Relaxed structures from a DFT study of interstitial C in Ta2O5 (C2/c)

They can include metastable forms and reference structures, such as a clean host or a free molecule. Learned potentials proposed many of the starting structures, and made any amorphous part.

A periodic cell (CO120Ta48, charge +1, atomic moments summing to 0.7 μB), relaxed in r2SCAN:
169
Lattice="-12.8228 0 -0.0563 -3.7247 7.3006 -10.7666 -3.7247 -7.3006 -10.7666" pbc="T T T"
O -17.849 -0.324 -20.925
O -7.877 0.123 -19.748
O -10.599 -0.369 -19.49
O -13.093 0.269 -19.026
O -16.016 -0.259 -18.75
O -12.105 -2.096 -18.18
O -18.531 0.333 -18.148
Ta -16.648 1.294 -17.682
O -14.871 1.963 -17.578
Ta -10.261 -1.239 -17.535
Ta -13.087 1.256 -17.465
Ta -6.726 -1.235 -17.393
O -8.509 -0.541 -17.337
O -17.673 -2.079 -16.893
O -11.265 0.336 -16.864
O -17.648 2.799 -16.873
O -13.776 -0.251 -16.379
O -7.361 -2.747 -16.286
O -7.356 2.192 -16.268
O -16.626 0.326 -16.086
O -10.224 2.685 -16.075
O -10.252 -2.19 -15.973
O -12.761 -2.782 -15.502
O -6.336 -0.348 -15.466
O -12.747 2.094 -15.519
Ta -17.276 -1.137 -15.018
Ta -10.945 -3.689 -14.897
O -15.524 -1.908 -14.888
Ta -10.897 1.221 -14.929
O -15.532 2.921 -14.852
Ta -17.301 3.627 -14.943
O -9.162 -4.417 -14.813
Ta -13.751 -1.193 -14.807
O -9.13 0.505 -14.794
Ta -13.758 3.638 -14.762
Ta -7.41 -3.726 -14.735
Ta -7.353 1.202 -14.724
O -5.48 -2.759 -14.208
O -11.906 -0.337 -14.198
O -11.925 4.524 -14.183
O -5.505 2.094 -14.145
O -14.393 -4.556 -13.718
O -14.424 0.294 -13.674
O -14.442 5.139 -13.655
O -7.991 -2.191 -13.612
O -8.014 2.704 -13.599
O -17.287 -5.119 -13.41
O -17.314 -0.259 -13.396
O -10.909 2.185 -13.357
O -17.29 4.591 -13.359
O -10.928 -2.714 -13.334
O -13.399 -2.01 -12.858
O -6.952 -4.512 -12.776
O -6.991 0.336 -12.78
O -13.416 2.786 -12.816
O -7.001 5.219 -12.761
Ta -5.147 -3.485 -12.442
O -16.188 -2.869 -12.275
Ta -11.573 -6.085 -12.243
Ta -14.37 -3.524 -12.192
Ta -11.547 -1.167 -12.239
Ta -5.162 1.243 -12.201
O -16.207 1.94 -12.169
Ta -11.578 3.676 -12.231
Ta -5.156 6.071 -12.21
O -9.784 -5.376 -12.119
O -9.773 -0.48 -12.144
Ta -14.43 1.238 -12.087
O -9.801 4.381 -12.127
Ta -14.447 6.1 -12.079
Ta -7.999 -6.049 -11.988
Ta -8.011 -1.202 -12.048
Ta -8.027 3.666 -12.033
O -12.67 -4.542 -11.529
O -6.156 -2.125 -11.459
O -12.583 0.357 -11.509
O -6.181 2.777 -11.454
O -12.613 5.222 -11.5
O -15.282 -5.061 -11.173
O -8.684 -2.71 -10.95
O -15.09 -0.277 -10.976
O -15.119 4.598 -10.957
O -8.69 2.157 -10.929
O -8.64 7.041 -10.89
O -11.595 -7.021 -10.662
O -4.748 -4.624 -10.74
O -11.615 -2.177 -10.698
O -11.583 2.706 -10.666
O -5.158 0.255 -10.644
O -5.185 5.134 -10.623
C -16.432 -5.198 -10.537
O -14.123 -2.809 -10.175
O -7.569 -5.179 -10.115
O -7.665 -0.359 -10.112
O -14.092 2.081 -10.135
O -7.695 4.515 -10.077
Ta -12.28 -3.694 -9.574
Ta -12.25 1.2 -9.55
Ta -12.311 6.082 -9.556
O -10.48 -4.367 -9.494
Ta -5.823 -1.229 -9.509
O -10.473 0.485 -9.467
Ta -5.847 3.633 -9.503
O -10.522 5.361 -9.475
Ta -5.784 -6.313 -9.437
Ta -8.687 -3.685 -9.386
O -4.051 -1.96 -9.442
Ta -15.103 -1.241 -9.404
Ta -8.696 1.184 -9.363
O -4.076 2.917 -9.426
Ta -15.121 3.616 -9.397
Ta -15.253 -6.21 -9.252
Ta -8.76 6.024 -9.341
O -13.315 -5.231 -8.835
O -6.848 -2.772 -8.799
O -13.265 -0.353 -8.825
O -6.858 2.081 -8.777
O -13.288 4.524 -8.813
O -9.349 -2.184 -8.264
O -9.369 2.692 -8.257
O -2.963 0.258 -8.23
O -2.965 5.082 -8.181
O -2.921 -4.62 -8.109
O -5.803 -5.112 -8.027
O -12.274 -2.723 -8.011
O -12.254 2.167 -7.985
O -5.824 -0.268 -7.945
O -5.854 4.598 -7.927
O -14.757 -2.079 -7.454
O -8.336 -4.529 -7.449
O -8.342 0.333 -7.426
O -14.761 2.758 -7.445
Ta -6.49 -3.636 -6.876
Ta -12.916 -1.21 -6.876
Ta -12.936 3.666 -6.867
O -11.136 -0.513 -6.795
Ta -6.511 1.237 -6.832
O -11.156 4.364 -6.779
O -4.741 -2.898 -6.743
Ta -9.359 -1.218 -6.694
Ta -2.958 1.219 -6.659
O -4.732 1.936 -6.738
Ta -9.39 3.639 -6.677
Ta -2.96 -3.587 -6.601
O -7.516 -2.103 -6.104
O -13.935 0.334 -6.131
O -7.532 2.775 -6.092
O -10.035 -2.711 -5.574
O -10.04 2.134 -5.583
O -3.624 -0.269 -5.519
O -12.915 -2.168 -5.301
O -6.51 0.263 -5.267
O -12.929 2.694 -5.305
O -2.599 -2.761 -4.67
O -9.017 -0.358 -4.745
O -2.616 2.072 -4.694
Ta -7.179 -1.243 -4.163
Ta -13.589 1.182 -4.194
O -11.816 0.471 -4.087
O -5.401 -1.934 -4.037
Ta -10.044 1.174 -4.002
Ta -3.631 -1.217 -3.939
O -1.775 -0.348 -3.363
O -8.202 2.059 -3.412
O -4.252 0.28 -2.798
O -7.19 -0.275 -2.581
O -9.707 0.348 -2.059
O -12.497 -0.476 -1.369
O -2.369 0.38 -0.629

A periodic cell (CO120Ta48, charge +3, atomic moments summing to 0.7 μB), relaxed in r2SCAN:
169
Lattice="-12.8228 0 -0.0563 -3.7247 7.3006 -10.7666 -3.7247 -7.3006 -10.7666" pbc="T T T"
O -17.827 -0.389 -20.946
O -7.769 0.45 -20.178
Ta -18.768 0.922 -20.01
O -10.551 -0.387 -19.534
O -13.061 0.252 -19.044
O -16.037 -0.255 -18.796
O -12.071 -2.105 -18.185
O -18.554 0.368 -18.182
Ta -16.577 1.274 -17.659
Ta -10.226 -1.265 -17.57
O -14.83 1.952 -17.568
O -8.459 -0.534 -17.488
Ta -13.045 1.207 -17.473
Ta -6.723 -1.314 -17.344
O -17.68 2.775 -16.965
O -17.66 -2.095 -16.885
O -11.241 0.316 -16.873
O -13.767 -0.281 -16.377
O -7.338 2.117 -16.405
O -7.373 -2.776 -16.281
O -16.623 0.29 -16.088
O -10.217 -2.2 -15.996
O -10.232 2.693 -16.04
O -12.743 -2.784 -15.493
O -6.33 -0.368 -15.482
O -12.729 2.054 -15.525
Ta -17.269 -1.189 -14.992
Ta -17.285 3.617 -14.976
Ta -10.961 -3.685 -14.897
O -15.522 -1.941 -14.863
Ta -10.876 1.181 -14.932
O -15.534 2.898 -14.897
O -9.168 -4.431 -14.801
Ta -13.755 -1.204 -14.79
O -9.105 0.476 -14.842
Ta -7.337 1.206 -14.78
Ta -13.738 3.594 -14.812
Ta -7.431 -3.748 -14.683
O -11.905 -0.368 -14.182
O -5.513 2.085 -14.202
O -11.927 4.507 -14.2
O -5.452 -2.785 -14.115
O -14.414 0.276 -13.671
O -8.009 2.702 -13.667
O -14.457 5.1 -13.716
O -14.463 -4.654 -13.575
O -7.992 -2.192 -13.619
O -17.305 -0.262 -13.403
O -10.896 2.143 -13.359
O -17.33 4.59 -13.417
O -17.322 -5.184 -13.314
O -10.925 -2.721 -13.332
O -6.982 -4.523 -12.766
O -13.427 -2.091 -12.839
O -6.996 0.335 -12.82
O -13.409 2.777 -12.84
O -7.001 5.209 -12.803
Ta -5.145 -3.563 -12.353
Ta -11.56 3.648 -12.262
Ta -11.578 -6.115 -12.238
O -16.207 -2.931 -12.189
Ta -11.541 -1.173 -12.238
Ta -5.163 1.23 -12.222
O -16.207 1.945 -12.198
O -9.79 4.364 -12.158
Ta -5.154 6.093 -12.216
O -9.805 -5.386 -12.104
Ta -14.37 -3.57 -12.097
Ta -7.995 -1.194 -12.055
O -9.775 -0.495 -12.147
Ta -14.434 1.252 -12.096
Ta -8.015 3.646 -12.078
Ta -14.435 6.023 -12.147
Ta -8.025 -6.08 -12.014
O -12.71 -4.596 -11.463
O -6.171 -2.131 -11.458
O -12.583 0.336 -11.503
O -6.178 2.777 -11.488
O -12.59 5.198 -11.5
O -15.104 -0.26 -10.995
O -8.684 2.156 -10.953
O -15.098 4.571 -10.978
O -8.686 -2.71 -10.95
O -8.637 7.027 -10.903
O -11.59 -7.069 -10.661
O -15.377 -4.962 -10.702
O -11.587 -2.201 -10.693
O -5.177 0.268 -10.661
O -11.574 2.704 -10.675
O -5.171 5.129 -10.649
O -4.773 -4.439 -10.371
O -7.545 -5.171 -10.12
O -14.076 -2.748 -10.147
O -7.674 -0.353 -10.122
O -14.085 2.083 -10.144
O -7.67 4.503 -10.116
C -3.513 -4.281 -9.886
Ta -12.256 -3.661 -9.562
Ta -12.234 1.208 -9.562
Ta -12.202 5.998 -9.565
Ta -5.877 -6.185 -9.473
O -10.477 -4.38 -9.474
Ta -5.842 -1.221 -9.509
O -10.469 0.485 -9.473
Ta -5.829 3.61 -9.534
O -10.45 5.304 -9.45
Ta -8.705 -3.642 -9.369
O -4.054 -1.868 -9.41
Ta -15.091 -1.181 -9.407
Ta -8.693 1.198 -9.377
O -4.052 2.918 -9.432
Ta -15.1 3.619 -9.396
Ta -8.682 6.006 -9.35
O -13.366 -5.221 -8.803
O -6.842 -2.783 -8.78
O -13.262 -0.344 -8.811
O -6.856 2.08 -8.789
O -13.258 4.51 -8.816
O -3.231 -4.471 -8.548
O -9.355 -2.165 -8.27
O -9.373 2.69 -8.252
O -2.94 0.294 -8.219
O -2.93 5.146 -8.223
O -12.26 -2.718 -7.988
O -12.249 2.154 -7.975
O -5.838 4.572 -7.954
O -5.854 -5.182 -7.933
O -5.844 -0.261 -7.943
O -14.77 -2.118 -7.481
O -8.338 -4.53 -7.437
O -8.354 0.34 -7.426
O -14.76 2.786 -7.436
Ta -12.924 -1.189 -6.881
Ta -12.916 3.64 -6.856
Ta -6.528 -3.644 -6.846
O -4.731 -2.938 -6.768
O -11.149 -0.501 -6.782
Ta -6.513 1.24 -6.833
O -11.149 4.369 -6.775
Ta -9.37 -1.192 -6.686
O -4.737 1.948 -6.729
Ta -9.381 3.638 -6.675
Ta -2.973 -3.592 -6.619
Ta -2.961 1.245 -6.644
O -7.523 -2.095 -6.1
O -13.943 0.34 -6.116
O -7.544 2.771 -6.089
O -10.023 -2.728 -5.601
O -3.634 -0.257 -5.527
O -10.055 2.165 -5.536
O -12.948 -2.176 -5.319
O -6.527 0.268 -5.263
O -12.93 2.7 -5.267
O -2.663 -2.795 -4.811
O -9.039 -0.36 -4.745
O -2.613 2.078 -4.672
Ta -7.178 -1.246 -4.172
Ta -13.597 1.19 -4.17
O -5.404 -1.942 -4.067
O -11.831 0.467 -4.088
Ta -3.641 -1.213 -3.956
Ta -10.059 1.166 -3.984
O -1.792 -0.36 -3.393
O -8.229 2.073 -3.383
O -4.294 0.277 -2.834
O -7.189 -0.285 -2.58
O -9.701 0.302 -2.053
O -12.472 -0.523 -1.416
O -2.392 0.396 -0.686

A periodic cell (CO50Ta20, charge +4), relaxed in r2SCAN:
71
Lattice="6.4114 -7.3006 0.0282 -7.7548 -2.4335 5.341 -5.068 -7.3006 -5.3974" pbc="T T T"
Ta -0.745 -13.38 -4.104
O -5.4 -6.818 -4.014
Ta -3.641 -6.1 -3.926
Ta -3.613 -11.138 -3.705
O -1.775 -14.913 -3.386
O -1.83 -10.074 -3.376
O -4.295 -9.446 -2.883
O 2.116 -11.879 -2.83
O -7.162 -9.943 -2.629
O -0.782 -12.395 -2.54
O -0.732 -7.539 -2.527
O -3.304 -11.834 -1.962
O 3.069 -9.358 -2.043
O -3.241 -6.923 -2.032
Ta -7.768 -8.439 -1.464
Ta -1.411 -5.973 -1.503
O -6.061 -12.667 -1.37
Ta -1.36 -10.891 -1.414
O -6.033 -7.718 -1.351
O 0.356 -5.276 -1.409
O 0.377 -10.166 -1.303
Ta -4.268 -8.474 -1.318
Ta 2.086 -6.039 -1.3
Ta -4.324 -13.484 -1.234
Ta 2.098 -11.007 -1.205
O -2.456 -14.241 -0.692
O -8.929 -11.88 -0.743
O -2.433 -9.343 -0.711
O 3.979 -6.961 -0.657
O -2.405 -4.43 -0.704
O -5.014 -9.989 -0.267
C 0.106 -1.909 -0.252
O -4.997 -14.965 -0.212
O 1.442 -7.532 -0.207
O -4.951 -5.121 -0.128
O 1.151 -2.613 -0.068
O -7.832 -14.344 0.121
O -7.895 -9.492 0.051
O -1.397 -6.913 0.131
O -1.096 -2.12 0.097
O -1.44 -11.856 0.152
O -10.388 -10.108 0.62
O -3.937 -7.63 0.647
O 2.445 -5.163 0.642
O -3.799 -2.69 0.608
O -3.995 -12.508 0.657
Ta -2.008 -8.418 1.118
O -6.841 -11.72 1.224
Ta -5.132 -10.988 1.242
Ta -8.538 -6.046 1.2
Ta -8.596 -10.927 1.262
O -0.29 -9.218 1.342
O -6.773 -6.814 1.298
Ta -2.157 -3.745 1.299
Ta 1.483 -8.46 1.371
Ta -5.011 -6.181 1.421
O -0.326 -4.358 1.35
O -3.092 -10.035 1.881
O -9.545 -7.62 1.946
O -3.114 -5.21 2.02
O -5.581 -9.488 2.481
O 0.796 -6.997 2.502
O -5.646 -4.596 2.529
O -2.09 -7.626 2.821
O -8.557 -5.094 2.797
O -4.611 -6.949 3.317
O -4.593 -2.044 3.28
Ta -3.108 -10.816 3.561
Ta -2.714 -6.167 3.913
Ta -5.344 -3.584 4.008
O -7.466 -3.28 4.316

A periodic cell (CO50Ta20, charge +4), relaxed in r2SCAN:
71
Lattice="6.4114 -7.3006 0.0282 -7.7548 -2.4335 5.341 -5.068 -7.3006 -5.3974" pbc="T T T"
Ta -0.746 -13.414 -4.12
Ta -3.593 -11.049 -4.05
O -5.405 -6.8 -4.034
Ta -3.651 -6.017 -4.006
O -1.736 -15.019 -3.372
O -1.974 -9.994 -3.369
O 2.071 -11.869 -2.827
O -0.859 -12.405 -2.575
O -4.688 -9.629 -2.64
O -0.778 -7.586 -2.554
O -6.84 -10.238 -2.302
O -3.351 -11.808 -2.059
O -3.307 -6.913 -2.081
O 3.022 -9.385 -2.025
C -5.649 -10.101 -1.838
Ta -1.561 -10.933 -1.455
Ta -1.353 -6.095 -1.493
O -6.123 -12.67 -1.429
O 0.231 -10.216 -1.369
Ta -7.957 -8.358 -1.405
O -6.097 -7.773 -1.359
Ta -4.373 -13.353 -1.327
Ta 2.121 -6.121 -1.315
O 0.359 -5.347 -1.322
Ta 1.944 -10.98 -1.217
Ta -4.236 -8.174 -1.098
O -2.486 -14.195 -0.668
O -8.921 -11.825 -0.707
O -2.649 -9.382 -0.685
O 3.928 -6.937 -0.688
O -2.45 -4.534 -0.705
O -5.32 -10.157 -0.605
O -5.002 -14.855 -0.232
O 1.449 -7.608 -0.196
O -4.996 -5.194 -0.183
O 1.386 -2.649 -0.125
O -7.887 -14.336 0.109
O -1.521 -11.845 0.143
O -7.919 -9.418 0.118
O -1.547 -7.071 0.08
O -1.488 -2.12 0.183
O -4.021 -12.47 0.619
O -10.397 -10.03 0.625
O 2.418 -5.227 0.642
O -3.961 -2.809 0.645
O -4.077 -7.666 0.717
Ta -2.142 -3.784 1.03
Ta -8.56 -10.95 1.172
O -6.781 -11.668 1.277
Ta -2.083 -8.569 1.268
O -6.817 -6.762 1.334
Ta -8.575 -6.035 1.253
O -0.37 -4.371 1.296
O -0.324 -9.249 1.357
Ta 1.458 -8.528 1.404
Ta -5.086 -6.003 1.517
Ta -5.009 -11.082 1.586
O -3.188 -10.087 1.967
O -9.569 -7.617 1.97
O -3.178 -5.154 2.002
O -5.677 -9.408 2.38
O 0.806 -7.042 2.517
O -5.73 -4.521 2.522
O -2.159 -7.563 2.799
O -8.596 -5.103 2.839
O -4.667 -6.935 3.333
O -4.51 -2.124 3.326
Ta -2.832 -6.083 3.928
Ta -2.747 -10.891 3.972
O -1.02 -10.147 4.055
Ta -5.66 -3.575 4.139

A periodic cell (CO50Ta20), relaxed in r2SCAN:
71
Lattice="6.4114 -7.3006 0.0282 -7.7548 -2.4335 5.341 -5.068 -7.3006 -5.3974" pbc="T T T"
Ta -0.885 -13.406 -4.128
Ta -3.648 -10.938 -3.971
C -5.268 -6.697 -4.045
O -5.972 -7.693 -3.835
O -1.774 -10.073 -3.394
O -1.964 -14.94 -3.291
O 2.183 -11.901 -2.835
O -4.267 -9.46 -2.819
O -7.191 -9.971 -2.6
O -0.786 -12.478 -2.531
O -0.752 -7.575 -2.547
O -3.264 -11.804 -2.034
O 3.13 -9.4 -2.015
O -3.23 -6.944 -1.997
Ta -1.416 -10.892 -1.489
Ta -7.848 -8.474 -1.468
O -6.089 -12.617 -1.374
O 0.363 -10.228 -1.392
Ta -1.418 -6.1 -1.378
Ta -4.32 -13.313 -1.338
Ta -4.261 -8.464 -1.264
O -6.064 -7.797 -1.306
Ta 2.107 -6.071 -1.274
O 0.349 -5.354 -1.317
Ta 2.138 -10.939 -1.249
O -2.464 -14.238 -0.684
O -8.891 -11.801 -0.732
O -2.425 -9.373 -0.695
O 3.941 -6.966 -0.667
O -2.454 -4.554 -0.692
O -4.976 -14.868 -0.271
O -4.933 -10 -0.172
O -4.968 -5.142 -0.185
O 1.439 -7.577 -0.143
O 1.415 -2.66 -0.126
O -7.905 -14.299 0.109
O -1.399 -11.84 0.113
O -7.849 -9.459 0.099
O -1.47 -2.241 0.055
O -1.394 -7.036 0.199
O -10.327 -10.039 0.621
O -3.949 -12.524 0.66
O -3.932 -7.639 0.676
O 2.427 -5.173 0.665
O -3.966 -2.783 0.652
Ta -8.505 -10.956 1.207
Ta -8.444 -6.018 1.163
O -6.743 -11.687 1.282
Ta -2.103 -8.545 1.283
Ta -11.07 -8.346 1.313
O -6.717 -6.803 1.3
Ta -2.123 -3.67 1.252
Ta -4.971 -10.976 1.381
O -0.353 -9.279 1.382
Ta 1.423 -8.528 1.439
Ta -4.946 -6.086 1.403
O -0.343 -4.366 1.354
O -3.142 -10.082 1.986
O -9.371 -7.604 2.02
O -3.134 -5.208 1.98
O -5.652 -9.477 2.504
O 0.678 -7.001 2.519
O -5.649 -4.591 2.519
O -2.127 -7.572 2.844
O -8.485 -5.089 2.755
O -4.631 -6.955 3.338
O -4.647 -2.082 3.365
Ta -2.789 -10.937 3.905
Ta -2.8 -6.066 3.958
O -1.032 -10.204 4.082
Ta -5.65 -3.612 4.081

A periodic cell (CO50Ta20), relaxed in r2SCAN:
71
Lattice="6.4114 -7.3006 0.0282 -7.7548 -2.4335 5.341 -5.068 -7.3006 -5.3974" pbc="T T T"
Ta -0.844 -13.433 -4.125
Ta -3.591 -11.008 -3.985
O -5.769 -7.307 -3.926
Ta -3.479 -6.126 -3.827
O -1.921 -14.932 -3.359
O -1.85 -10.037 -3.37
C -4.629 -7.828 -3.386
O -4.453 -9.168 -3.125
O 2.048 -12.015 -2.774
O -0.823 -12.423 -2.581
O -7.159 -9.93 -2.625
O -0.67 -7.537 -2.534
O -3.347 -11.78 -2.032
O 3.121 -9.409 -2.033
O -3.044 -6.867 -1.841
Ta -1.491 -10.912 -1.451
Ta -7.854 -8.497 -1.467
O 0.321 -10.253 -1.388
O -6.083 -12.689 -1.336
Ta 2.103 -10.906 -1.268
Ta -4.321 -8.272 -1.256
Ta 2.148 -6.114 -1.313
Ta -1.321 -6.032 -1.334
O 0.44 -5.279 -1.333
Ta -4.34 -13.451 -1.237
O -6.144 -7.704 -1.229
O -2.479 -14.261 -0.686
O -8.84 -11.872 -0.714
O -2.457 -9.34 -0.738
O 3.936 -6.975 -0.692
O -2.422 -4.511 -0.693
O -4.937 -9.972 -0.278
O 1.434 -7.585 -0.163
O -4.992 -14.948 -0.112
O -4.951 -5.111 -0.141
O 1.463 -2.719 -0.137
O -7.809 -14.424 0.121
O -1.457 -11.892 0.116
O -7.784 -9.484 0.09
O -1.463 -2.199 0.079
O -1.324 -7 0.224
O -10.185 -10.076 0.571
O -3.965 -2.782 0.647
O -3.951 -12.525 0.653
O -3.932 -7.593 0.656
O 2.426 -5.233 0.689
Ta -8.468 -10.94 1.24
Ta -2.103 -8.538 1.231
Ta -8.491 -6.099 1.194
Ta -2.118 -3.671 1.244
O -6.705 -11.692 1.267
Ta -4.947 -10.934 1.284
O -0.353 -9.285 1.335
O -6.728 -6.787 1.329
Ta 1.417 -8.54 1.422
Ta -4.965 -6.044 1.439
O -0.331 -4.33 1.373
O -3.127 -10.085 1.955
O -9.473 -7.675 1.971
O -3.104 -5.203 2.014
O -5.632 -9.464 2.445
O -5.619 -4.581 2.55
O 0.699 -7.064 2.566
O -2.122 -7.593 2.81
O -8.515 -5.131 2.763
O -4.625 -2.099 3.341
O -4.6 -6.974 3.354
Ta -2.781 -10.95 3.9
Ta -2.781 -6.104 3.965
O -1.003 -10.243 4.073
Ta -5.62 -3.608 4.139

A periodic cell (CO50Ta20, charge -1, atomic moments summing to 0.7 μB), relaxed in r2SCAN:
71
Lattice="6.4114 -7.3006 0.0282 -7.7548 -2.4335 5.341 -5.068 -7.3006 -5.3974" pbc="T T T"
C 1.032 -14.314 -4.792
Ta -0.827 -13.406 -4.202
Ta -3.633 -10.955 -3.953
Ta -3.653 -6.153 -3.949
O -1.798 -14.948 -3.396
O -1.794 -10.059 -3.381
O -5.499 -7.034 -3.445
O 2.106 -11.905 -2.832
O -4.312 -9.471 -2.829
O -0.777 -12.407 -2.592
O -7.17 -9.97 -2.591
O -0.748 -7.561 -2.544
O -3.285 -11.814 -2.018
O 3.142 -9.345 -1.956
O -3.26 -6.97 -2.001
Ta -1.421 -10.986 -1.451
O -6.068 -12.636 -1.37
O 0.347 -10.231 -1.357
Ta -7.852 -8.476 -1.44
Ta -1.464 -6.064 -1.435
Ta -4.295 -13.383 -1.251
Ta 2.131 -10.906 -1.276
Ta 2.054 -6.017 -1.306
O 0.284 -5.295 -1.346
Ta -4.289 -8.519 -1.247
O -6.077 -7.838 -1.181
O -2.426 -14.235 -0.696
O -8.835 -11.822 -0.728
O -2.449 -9.395 -0.687
O 3.798 -6.928 -0.736
O -2.466 -4.512 -0.704
O -4.956 -5.122 -0.178
O -4.925 -14.805 -0.13
O -4.929 -10.032 -0.143
O 1.388 -7.526 -0.145
O 1.44 -2.668 -0.121
O -7.863 -14.301 0.104
O -1.432 -11.901 0.148
O -7.862 -9.48 0.104
O -1.446 -7.016 0.144
O -1.434 -2.186 0.129
O -10.33 -10.088 0.65
O -3.934 -12.492 0.692
O -3.935 -7.647 0.677
O 2.436 -5.199 0.678
O -3.951 -2.763 0.663
Ta -8.505 -10.976 1.238
Ta -2.096 -8.55 1.24
O -6.724 -11.683 1.337
O -0.322 -9.236 1.296
Ta -8.546 -6.061 1.294
O -0.336 -4.361 1.34
Ta -2.119 -3.66 1.253
Ta 1.445 -8.502 1.412
O -6.752 -6.771 1.359
Ta -4.973 -6.098 1.38
Ta -4.952 -10.963 1.452
O -9.53 -7.652 1.944
O -3.138 -10.047 2.035
O -3.101 -5.219 1.977
O -5.704 -9.43 2.48
O -5.554 -4.608 2.515
O 0.772 -7.034 2.559
O -2.091 -7.576 2.82
O -8.568 -5.088 2.837
O -4.623 -6.951 3.341
O -4.61 -2.075 3.351
O -0.906 -10.263 3.743
Ta -2.756 -6.061 3.912
Ta -2.72 -10.797 4.038
Ta -5.584 -3.628 4.079

A periodic cell (CO50Ta20, charge -1, atomic moments summing to 0.7 μB), relaxed in r2SCAN:
71
Lattice="6.4114 -7.3006 0.0282 -7.7548 -2.4335 5.341 -5.068 -7.3006 -5.3974" pbc="T T T"
O -4.666 -7.784 -4.23
Ta -0.868 -13.29 -4.124
C -5.596 -6.955 -4.045
Ta -3.646 -10.945 -3.942
Ta -3.595 -6.1 -3.943
O -1.888 -14.903 -3.351
O -1.798 -10.044 -3.379
O 2.107 -11.882 -2.8
O -4.307 -9.596 -2.683
O -7.17 -9.955 -2.622
O -0.753 -7.545 -2.564
O -0.763 -12.38 -2.491
O -3.271 -11.859 -2.01
O 3.117 -9.365 -1.986
O -3.264 -6.965 -2.008
Ta -7.837 -8.475 -1.479
O -6.073 -12.636 -1.365
Ta -1.426 -10.918 -1.423
O -6.054 -7.763 -1.388
Ta -1.446 -6.061 -1.427
O 0.311 -5.326 -1.362
Ta -4.309 -13.377 -1.273
Ta 2.095 -10.914 -1.255
O 0.33 -10.172 -1.325
Ta 2.09 -6.044 -1.276
Ta -4.293 -8.49 -1.213
O -8.852 -11.8 -0.755
O -2.464 -14.257 -0.673
O -2.452 -9.362 -0.664
O 3.891 -6.921 -0.717
O -2.476 -4.518 -0.7
O -4.986 -14.907 -0.174
O 1.412 -7.553 -0.153
O -4.987 -5.113 -0.158
O -4.973 -9.982 -0.119
O 1.451 -2.643 -0.092
O -7.913 -14.259 0.1
O -7.73 -9.466 0.068
O -1.471 -2.159 0.096
O -1.458 -11.865 0.162
O -1.442 -7.014 0.151
O -10.148 -10.015 0.539
O -3.967 -12.521 0.677
O -3.959 -7.623 0.692
O 2.338 -5.197 0.671
O -3.967 -2.76 0.665
Ta -8.513 -10.942 1.203
Ta -8.536 -6.081 1.233
Ta -2.127 -3.648 1.227
O -6.738 -11.702 1.301
Ta -2.098 -8.53 1.26
O -6.755 -6.791 1.317
O -0.354 -4.35 1.318
Ta -4.988 -10.979 1.424
O -0.339 -9.229 1.355
Ta 1.453 -8.498 1.428
Ta -4.991 -6.069 1.418
O -3.146 -10.058 1.988
O -9.551 -7.617 1.985
O -3.133 -5.194 1.977
O -5.682 -9.462 2.51
O -5.631 -4.591 2.546
O 0.702 -7.028 2.557
O -2.12 -7.555 2.827
O -8.548 -5.101 2.791
O -4.639 -6.941 3.345
O -4.613 -2.075 3.34
Ta -2.804 -10.879 3.925
Ta -2.783 -6.033 3.915
O -1.015 -10.202 3.952
Ta -5.64 -3.583 4.11

A periodic cell (CO50Ta20, charge +4), relaxed in HSE06:
71
Lattice="6.4114 -7.3006 0.0282 -7.7548 -2.4335 5.341 -5.068 -7.3006 -5.3974" pbc="T T T"
Ta -0.807 -13.382 -4.11
Ta -3.699 -10.982 -3.972
O -5.428 -6.75 -4.031
Ta -3.628 -6.145 -3.933
O -1.827 -10.051 -3.4
O -1.828 -14.919 -3.334
O 2.159 -11.907 -2.766
O -4.308 -9.47 -2.839
O -0.729 -12.333 -2.578
O -7.232 -9.954 -2.482
O -0.45 -7.904 -2.155
O -3.302 -11.811 -2.006
O 3.082 -9.369 -2.003
O -3.152 -6.996 -2.05
Ta -1.634 -11.018 -1.466
Ta -7.796 -8.432 -1.371
Ta -1.483 -5.969 -1.363
O -6.085 -12.677 -1.339
O 0.318 -9.838 -1.346
Ta -4.286 -8.5 -1.285
C 0.314 -8.511 -1.333
O -6.056 -7.747 -1.326
Ta 2.161 -5.946 -1.322
O 0.32 -5.41 -1.336
Ta -4.34 -13.438 -1.217
Ta 2.21 -10.95 -1.231
O -2.474 -14.237 -0.671
O -8.859 -11.828 -0.702
O -2.463 -9.371 -0.68
O -2.484 -4.465 -0.664
O 3.781 -6.992 -0.623
O 1.066 -7.907 -0.506
O -4.955 -9.979 -0.185
O -5.077 -4.997 -0.181
O 1.409 -2.745 -0.159
O -4.96 -14.906 -0.14
O -7.968 -14.365 0.039
O -1.477 -11.873 0.12
O -1.501 -6.99 0.149
O -7.909 -9.42 0.184
O -1.5 -2.14 0.156
O -10.378 -10.11 0.648
O -3.975 -7.577 0.645
O -3.972 -12.505 0.661
O 2.347 -5.278 0.688
O -3.97 -2.72 0.698
Ta -8.552 -11.097 1.013
Ta -2.158 -8.539 1.231
O -6.775 -11.635 1.292
O -6.766 -6.73 1.308
Ta -8.558 -6.088 1.254
Ta -4.973 -10.923 1.376
O -0.349 -9.181 1.373
Ta -5.005 -6.034 1.354
O -0.397 -4.329 1.362
Ta -2.155 -3.577 1.354
Ta 1.428 -8.621 1.682
O -3.161 -10.058 1.991
O -9.494 -7.707 2.006
O -3.159 -5.168 2.005
O -5.629 -9.439 2.517
O 0.77 -6.986 2.531
O -5.661 -4.575 2.547
O -2.14 -7.585 2.817
O -8.602 -5.125 2.81
O -4.674 -6.913 3.289
O -4.708 -2.089 3.36
Ta -2.738 -6.118 3.864
Ta -2.866 -10.94 3.953
O -1.089 -10.217 4.042
Ta -5.793 -3.675 4.124
